Relaxed structures: Fm-3m Pt(111) on P-3m1 Ag2BaS2(0001)

7 cells of Pt(111) on 3 of Ag2BaS2(0001), with [2-31] along [1-100]; the film is strained by +2.4% and +2.4% in the plane and −2.9% along its normal. The learned potential PET-MAD placed the film on the substrate, for up to three pairs of terminations. DFT then relaxed up to 6 Å on each side of the interface, with the rest of the substrate held and the rest of the film rigid, and the same atoms of each slab alone.

The interface (Ag24Ba12Pt42S24), relaxed in r2SCAN+rVV10:
102
Lattice="0 7.5389 0 -6.5289 -3.7695 0 0 0 53.76" pbc="T T F"
Ag -6.527 1.256 6.908
Ag -2.175 1.256 6.908
Ag -4.351 5.025 6.908
S -6.527 -1.257 7.38
S -4.351 2.513 7.38
S -2.175 6.282 7.38
Ba -4.35 0 9.309
Ba -6.527 3.77 9.309
Ba -2.174 3.77 9.309
S -6.526 1.255 11.152
S -2.174 1.255 11.152
S -4.35 5.025 11.152
Ag -2.176 -1.256 12.036
Ag -4.353 2.513 12.036
Ag 0 2.513 12.036
Ag -4.353 -2.513 13.816
Ag -2.176 1.256 13.816
Ag 0 5.026 13.816
S -2.176 -1.256 14.684
S -4.353 2.513 14.684
S 0 2.513 14.684
Ba -4.353 0 16.528
Ba 0 0 16.528
Ba -2.176 3.769 16.528
S -4.353 -2.513 18.371
S -2.176 1.256 18.371
S 0 5.026 18.371
Ag -2.176 -1.256 19.239
Ag -4.353 2.513 19.239
Ag 0 2.513 19.239
Ag -4.353 -2.513 21.019
Ag -2.176 1.256 21.019
Ag 0 5.026 21.019
S -2.176 -1.256 21.887
S -4.353 2.513 21.887
S 0 2.513 21.887
Ba -4.353 0 23.731
Ba 0 0 23.731
Ba -2.176 3.769 23.731
S -4.353 -2.513 25.574
S -2.176 1.256 25.574
S 0 5.026 25.574
Ag -2.176 -1.256 26.442
Ag -4.353 2.513 26.442
Ag 0 2.513 26.442
Ag -4.353 -2.513 28.222
Ag -2.176 1.256 28.222
Ag 0 5.026 28.222
S -2.166 -1.226 29.088
S -4.336 2.494 29.088
S -0.028 2.513 29.088
Ba -4.427 -0.071 30.941
Ba -6.426 3.751 30.94
Ba -2.207 3.877 30.937
S -2.178 1.266 32.363
S -0.002 5.034 32.77
S -4.348 -2.509 33.203
Ag -1.965 -0.844 33.667
Ag -4.114 2.148 33.667
Ag -0.464 2.516 33.672
Pt -4.349 -2.491 35.583
Pt -3.435 0.246 35.84
Pt -0.649 0.703 35.845
Pt -2.44 2.888 35.84
Pt -6.114 -0.292 35.955
Pt -5.376 2.413 35.959
Pt -1.553 5.475 35.956
Pt -5.881 -2.005 38.032
Pt -3.166 -1.413 38.028
Pt -4.011 3.476 38.031
Pt -4.955 0.788 38.13
Pt -2.18 1.278 38.105
Pt -1.213 3.926 38.126
Pt -0.369 6.659 38.13
Pt -4.67 -0.881 40.246
Pt -5.591 3.969 40.246
Pt -2.799 4.515 40.246
Pt -1.896 -0.347 40.283
Pt -3.727 1.845 40.284
Pt -0.913 2.334 40.281
Pt -0.003 5.048 40.29
Pt -4.356 -2.493 42.442
Pt -6.222 -0.339 42.442
Pt -3.424 0.199 42.442
Pt -0.625 0.738 42.442
Pt -5.289 2.353 42.442
Pt -2.491 2.892 42.442
Pt -1.558 5.584 42.442
Pt -5.914 -1.956 44.624
Pt -3.116 -1.417 44.624
Pt -4.981 0.737 44.624
Pt -2.183 1.275 44.624
Pt -4.049 3.429 44.624
Pt -1.25 3.968 44.624
Pt -0.318 6.66 44.624
Pt -4.676 -0.88 46.843
Pt -1.878 -0.341 46.843
Pt -3.743 1.813 46.843
Pt -0.945 2.351 46.843
Pt -5.609 3.967 46.843
Pt -2.811 4.505 46.843
Pt -0.012 5.044 46.843

The strained slab of Fm-3m Pt(111) alone (Pt42), relaxed in r2SCAN+rVV10:
42
Lattice="0 7.5389 0 -6.5289 -3.7695 0 0 0 24" pbc="T T F"
Pt -4.353 -2.488 6.529
Pt -6.218 -0.334 6.529
Pt -3.42 0.204 6.529
Pt -0.622 0.743 6.529
Pt -5.286 2.358 6.529
Pt -2.487 2.897 6.529
Pt -1.555 5.589 6.529
Pt -5.909 -1.95 8.752
Pt -3.111 -1.411 8.752
Pt -4.976 0.743 8.752
Pt -2.178 1.281 8.752
Pt -4.044 3.435 8.752
Pt -1.246 3.974 8.752
Pt -0.313 6.666 8.752
Pt -4.662 -0.871 10.923
Pt -1.864 -0.333 10.923
Pt -6.528 1.283 10.923
Pt -3.73 1.821 10.923
Pt -0.932 2.36 10.923
Pt -5.595 3.975 10.923
Pt -2.797 4.514 10.923
Pt -4.351 -2.488 13.092
Pt -6.216 -0.334 13.092
Pt -3.418 0.204 13.092
Pt -0.62 0.743 13.092
Pt -5.283 2.358 13.092
Pt -2.485 2.897 13.092
Pt -1.552 5.589 13.092
Pt -5.908 -1.951 15.273
Pt -3.11 -1.412 15.273
Pt -4.976 0.742 15.273
Pt -2.178 1.281 15.273
Pt -4.043 3.435 15.273
Pt -1.245 3.973 15.273
Pt -0.312 6.665 15.273
Pt -4.67 -0.875 17.493
Pt -1.872 -0.336 17.493
Pt -3.738 1.818 17.493
Pt -0.94 2.356 17.493
Pt -5.603 3.972 17.493
Pt -2.805 4.51 17.493
Pt -0.007 5.049 17.493
